Relaxed surfaces of Th2U2Hf5P10 (P-1)

Miller indices refer to the conventional cell with roughly a = 6.6 Å, b = 7.8 Å, c = 8.7 Å, alpha = 74.6°, beta = 82.6°, gamma = 106.2°. A slab's termination, or an adsorbate's site, needn't be the most stable one. Unless it was free, the lattice is the bulk crystal's, which may come from another functional.

A (010) slab (20 Hf, 40 P, 8 Th and 8 U atoms), relaxed in r2SCAN:
76
Lattice="6.5747 0 0 -2.1077 17.3368 0 0 0 29.4574" pbc="T T F"
P 3.134 0.434 7.861
P 2.08 9.103 7.861
Hf 2 2.504 8.646
P 1.041 4.852 8.637
Hf 0.946 11.172 8.646
P -0.013 13.52 8.637
Th 0.059 7.477 8.91
Th -0.995 16.146 8.91
P -0.087 1.473 9.345
P -1.14 10.141 9.345
Hf 5.592 3.887 9.987
Hf 4.539 12.555 9.987
P 4.385 6.19 10.061
P 3.331 14.858 10.061
U 4.325 0.119 10.359
U 3.272 8.787 10.359
P 3.317 2.749 10.747
P 2.263 11.417 10.747
Hf 2.225 5.126 11.1
Hf 1.171 13.795 11.1
P 1.088 7.5 11.543
P 0.034 16.168 11.543
U 1.096 1.403 11.985
U 0.042 10.071 11.985
P 0.087 4.025 12.252
P -0.967 12.693 12.252
Hf 5.511 6.384 12.557
Hf 4.457 15.053 12.557
P 5.436 0.062 13
P 4.382 8.73 13
Th 4.368 2.695 13.38
Th 3.315 11.363 13.38
P 3.233 5.311 13.485
P 2.179 13.979 13.485
Hf 2.188 7.639 13.982
Hf 1.134 16.307 13.982
P 2.12 1.371 14.542
P 1.067 10.039 14.542
P 0.01 6.511 14.915
P -1.044 15.179 14.915
Hf 6.517 0.243 15.476
Hf 5.463 8.911 15.476
P 5.472 2.571 15.972
P 4.418 11.239 15.972
Th 4.337 5.187 16.077
Th 3.283 13.855 16.077
P 3.269 7.82 16.457
P 2.216 16.488 16.457
Hf 3.194 1.497 16.9
Hf 2.14 10.166 16.9
P 2.044 3.857 17.205
P 0.99 12.525 17.205
U 1.035 6.479 17.472
U -0.019 15.147 17.472
P 1.042 0.382 17.914
P -0.012 9.05 17.914
Hf -0.094 2.755 18.358
Hf -1.148 11.424 18.358
P 5.388 5.133 18.71
P 4.335 13.801 18.71
U 4.38 7.763 19.098
U 3.326 16.431 19.098
P 4.32 1.692 19.396
P 3.266 10.36 19.396
Hf 3.113 3.995 19.47
Hf 2.059 12.663 19.47
P 2.217 6.409 20.113
P 1.163 15.077 20.113
Th 2.071 0.404 20.548
Th 1.018 9.073 20.548
P 1.089 3.029 20.821
Hf 0.13 5.378 20.812
P 0.035 11.698 20.821
Hf -0.924 14.046 20.812
P 5.571 7.447 21.597
P 4.517 16.116 21.597

A (-111) slab (30 Hf, 60 P, 12 Th and 12 U atoms), relaxed in r2SCAN:
114
Lattice="10.0971 0 0 4.4103 16.8587 0 0 0 29.7803" pbc="T T F"
P 6.173 7.068 7.786
P 8.378 15.497 7.786
P 6.589 2.786 8.415
P 8.794 11.215 8.415
Hf 5.327 0.588 8.506
Hf 7.532 9.017 8.506
U 7.938 5.211 8.645
U 10.144 13.64 8.645
P 9.536 7.655 8.805
P 11.741 16.084 8.805
Hf 8.662 1.458 9.363
P 10.127 3.626 9.389
Hf 10.867 9.888 9.363
P 12.332 12.055 9.389
P 0.749 0.13 9.486
P 2.954 8.559 9.486
Th 11.604 6.06 9.697
Th 13.809 14.489 9.697
Hf 2.064 2.25 10.262
P 3.646 4.362 10.337
Hf 4.269 10.679 10.262
P 5.851 12.791 10.337
Th 5.046 6.9 10.441
Th 7.251 15.33 10.441
P 4.336 0.886 10.788
P 6.541 9.316 10.788
Hf 5.804 3.068 11.03
Hf 8.009 11.498 11.03
P 7.266 5.23 11.335
P 9.471 13.66 11.335
U 8.702 7.642 11.61
U 10.907 16.071 11.61
P 7.998 1.616 11.735
P 10.203 10.045 11.735
Hf 9.415 3.818 12.01
Hf 11.62 12.247 12.01
P 10.871 6.06 12.355
P 13.076 14.489 12.355
P 1.452 2.406 12.631
P 3.657 10.835 12.631
Hf 2.928 4.677 12.984
Hf 5.133 13.107 12.984
P 4.335 6.852 13.28
P 6.54 15.281 13.28
U 3.586 0.78 13.479
U 5.791 9.21 13.479
P 5.047 3.219 13.557
P 7.253 11.649 13.557
Hf 6.515 5.39 13.914
Hf 8.72 13.819 13.914
P 7.938 7.57 14.294
P 10.143 15.999 14.294
Th 7.241 1.585 14.45
P 8.664 4.05 14.54
Th 9.446 10.014 14.45
P 10.869 12.479 14.54
Hf 10.131 6.189 14.89
Hf 12.336 14.619 14.89
P 11.599 8.329 15.24
P 13.804 16.758 15.24
Th 0.719 2.365 15.33
Th 2.924 10.794 15.33
P 2.227 4.809 15.487
P 4.432 13.238 15.487
Hf 3.65 6.989 15.866
Hf 5.856 15.419 15.866
P 2.913 0.73 16.223
P 5.118 9.16 16.223
U 4.374 3.169 16.302
U 6.579 11.599 16.302
P 5.831 5.527 16.501
P 8.036 13.956 16.501
Hf 7.237 7.701 16.797
Hf 9.442 16.131 16.797
P 6.508 1.544 17.149
P 8.714 9.973 17.149
P 9.391 6.319 17.425
P 11.596 14.748 17.425
Hf 8.643 0.132 17.771
Hf 10.848 8.561 17.771
P 10.06 2.334 18.045
P 12.265 10.763 18.045
U 1.464 4.737 18.17
U 3.669 13.166 18.17
P 2.9 7.149 18.445
P 5.105 15.578 18.445
Hf 2.156 0.881 18.751
Hf 4.361 9.31 18.751
P 3.624 3.063 18.992
P 5.83 11.493 18.992
Th 5.12 5.479 19.339
Th 7.325 13.908 19.339
P 6.52 8.017 19.443
P 8.725 16.446 19.443
Hf 5.897 1.7 19.519
Hf 8.102 10.129 19.519
Th 8.659 6.319 20.084
Th 10.864 14.748 20.084
P 7.211 3.82 20.294
P 9.417 12.249 20.294
P 7.93 0.324 20.391
Hf 9.396 2.491 20.417
P 10.135 8.753 20.391
Hf 11.601 10.92 20.417
P 10.726 4.724 20.975
P 12.931 13.153 20.975
U 2.227 7.168 21.135
U 4.432 15.598 21.135
Hf 2.633 3.362 21.275
Hf 4.838 11.791 21.275
P 1.372 1.164 21.365
P 3.577 9.593 21.365
P 3.992 5.311 21.995
P 6.197 13.74 21.995

A (1-10) slab (20 Hf, 40 P, 8 Th and 8 U atoms), relaxed in r2SCAN:
76
Lattice="10.1008 0 0 -0.0332 14.2236 0 0 0 26.2606" pbc="T T F"
P 0.487 2.67 7.753
P 5.521 9.782 7.753
P 1.491 6.969 8.185
P 6.525 14.081 8.185
Hf 8.521 1.471 8.422
Hf 3.454 8.583 8.422
U 9.496 5.067 8.534
U 4.429 12.179 8.534
P 7.148 3.418 8.9
P 2.081 10.53 8.9
P 3.006 0.271 9.253
P 8.039 7.383 9.253
Hf 5.153 1.776 9.396
Hf 0.086 8.887 9.396
Th 5.809 5.661 9.828
Th 0.742 12.773 9.828
P 3.648 3.79 9.996
P 8.682 10.902 9.996
Hf 1.48 2.313 10.159
Hf 6.514 9.424 10.159
P 9.423 0.837 10.681
P 4.356 7.949 10.681
Th 2.212 6.069 10.89
Th 7.246 13.181 10.89
P 10.072 4.322 11.149
P 5.005 11.434 11.149
Hf 7.907 2.843 11.505
Hf 2.84 9.955 11.505
P 5.771 1.292 11.749
P 0.704 8.404 11.749
U 8.617 6.614 11.981
U 3.55 13.725 11.981
P 6.441 4.906 12.385
P 1.374 12.017 12.385
Hf 4.328 3.346 12.626
Hf 9.362 10.458 12.626
P 2.136 1.783 12.692
P 7.17 8.895 12.692
Hf 0.705 3.766 13.634
P 2.898 5.329 13.569
Hf 5.739 10.878 13.634
P 7.931 12.44 13.569
P 8.693 2.206 13.876
P 3.626 9.318 13.876
U 6.517 0.498 14.279
U 1.45 7.61 14.279
P 9.364 5.819 14.511
P 4.297 12.931 14.511
Hf 7.227 4.269 14.755
Hf 2.16 11.381 14.755
P 5.062 2.79 15.111
P -0.005 9.902 15.111
Th 2.822 1.042 15.371
Th 7.856 8.154 15.371
P 5.712 6.275 15.58
P 0.645 13.386 15.58
Hf 3.554 4.799 16.102
Hf 8.588 11.911 16.102
P 1.385 3.322 16.265
P 6.419 10.434 16.265
Th 9.326 1.451 16.432
Th 4.259 8.563 16.432
Hf 9.981 5.336 16.864
Hf 4.914 12.448 16.864
P 2.028 6.841 17.008
P 7.062 13.953 17.008
P 7.986 3.694 17.36
P 2.919 10.805 17.36
U 5.639 2.045 17.727
U 0.572 9.156 17.727
Hf 6.613 5.641 17.839
Hf 1.546 12.753 17.839
P 3.543 0.143 18.076
P 8.576 7.255 18.076
P 4.546 4.442 18.508
P 9.58 11.554 18.508

A (001) slab (20 Hf, 40 P, 8 Th and 8 U atoms, net moment 1.3 μB), relaxed in r2SCAN:
76
Lattice="6.5747 0 0 -2.1191 15.1025 0 0 0 32.0855" pbc="T T F"
Hf 1.313 3.684 8.239
P 3.317 4.998 8.498
P 2.282 1.54 8.68
P 4.496 9.155 8.75
P -0.983 12.573 8.673
Th 5.467 6.692 9.379
Th 1.179 14.114 9.356
Hf 4.363 2.828 9.679
Hf -0.064 10.406 9.651
P 5.523 0.588 10.238
P 2.215 11.633 10.235
P -0.001 4.12 10.284
P 1.161 8.137 10.268
Hf 3.329 9.39 11.008
U 4.435 13.203 11.036
Hf 1.103 1.833 11.113
U 2.205 5.65 11.114
P 3.305 3.135 11.908
P -1.069 10.676 11.903
P 0.083 14.677 11.932
P 4.432 7.125 11.971
Hf 4.386 0.881 12.717
Hf 0.06 8.414 12.746
U 5.506 4.64 12.811
U 1.154 12.189 12.81
P -0.019 2.142 13.513
P 2.224 9.679 13.491
P 1.117 6.195 13.644
P 3.359 13.743 13.592
Hf 3.292 7.465 14.392
Th 4.422 11.22 14.447
Hf -1.056 15.015 14.365
Th 2.21 3.677 14.457
P 3.338 1.135 15.082
P -1.008 8.696 15.096
P 4.458 5.199 15.342
P 0.109 12.757 15.313
Hf 2.294 14.038 16.034
Hf 0.054 6.492 16.051
P 0.009 0.228 16.744
P 2.239 7.773 16.772
P 1.129 4.292 17.003
P 3.356 11.834 16.99
Th 2.257 1.75 17.628
Th 4.5 9.309 17.638
Hf 3.404 5.514 17.721
Hf -0.944 13.065 17.693
P 1.231 14.335 18.441
P 5.564 6.786 18.493
P 4.486 3.285 18.572
P 0.123 10.85 18.594
U 5.536 0.787 19.275
U 1.194 8.34 19.275
Hf 2.288 12.116 19.34
Hf 0.081 4.546 19.369
P 4.491 13.404 20.115
P 1.162 2.292 20.177
P 2.265 5.853 20.154
P 3.417 9.853 20.182
Hf 3.364 3.594 20.972
U 4.488 7.326 21.049
U 0.143 14.879 20.972
Hf -0.981 11.14 21.077
P 4.468 1.307 21.801
P 5.519 4.839 21.847
P 1.187 12.392 21.818
P 0.133 8.897 21.85
Hf 0.104 2.599 22.407
Hf 2.411 10.124 22.435
Th 1.169 6.416 22.73
Th 3.456 13.838 22.707
P 4.427 11.375 23.336
P 2.185 3.887 23.406
P 3.331 7.957 23.412
P 1.15 0.429 23.587
Hf 3.153 1.743 23.847
